Relaxed surfaces of Ba2LaSc4In3O2 (I4/mmm)

Miller indices refer to the conventional cell with roughly a = 4.6 Å, c = 27.8 Å. A slab's termination, or an adsorbate's site, needn't be the most stable one. Unless it was free, the lattice is the bulk crystal's, which may come from another functional.

A (001) slab (2 Ba, 3 In, 1 La, 2 O and 4 Sc atoms), relaxed in r2SCAN:
12
Lattice="4.6171 0 0 0 4.6171 0 0 0 27.134" pbc="T T F"
Ba 0 0 7.904
In 2.309 2.309 9.084
Sc 2.309 0 10.971
Sc 0 2.309 10.971
O 0 0 11.102
La 0 0 13.567
In 2.309 2.309 13.567
O 0 0 16.032
Sc 2.309 0 16.163
Sc 0 2.309 16.163
In 2.309 2.309 18.05
Ba 0 0 19.23

A (001) slab with InLa beyond the crystal's formula (2 Ba, 4 In, 2 La, 2 O and 4 Sc atoms), relaxed in r2SCAN:
14
Lattice="4.6171 0 0 0 4.6171 0 0 0 30.0191" pbc="T T F"
La 0 0 7.805
In 2.309 2.309 8.369
O 0 0 10.295
Sc 2.309 0 10.446
Sc 0 2.309 10.446
In 2.309 2.309 12.397
Ba 0 0 13.545
Ba 2.309 2.309 16.474
In 0 0 17.622
Sc 2.309 0 19.573
Sc 0 2.309 19.573
O 2.309 2.309 19.724
In 0 0 21.65
La 2.309 2.309 22.214

A (001) slab with Ba2 beyond the crystal's formula (4 Ba, 3 In, 1 La, 2 O and 4 Sc atoms), relaxed in r2SCAN:
14
Lattice="4.6171 0 0 0 4.6171 0 0 0 32.9043" pbc="T T F"
Ba 0 0 7.983
Ba 2.309 2.309 10.841
In 0 0 11.943
Sc 2.309 0 13.86
Sc 0 2.309 13.86
O 2.309 2.309 13.987
In 0 0 16.452
La 2.309 2.309 16.452
O 2.309 2.309 18.917
Sc 2.309 0 19.044
Sc 0 2.309 19.044
In 0 0 20.962
Ba 2.309 2.309 22.063
Ba 0 0 24.921
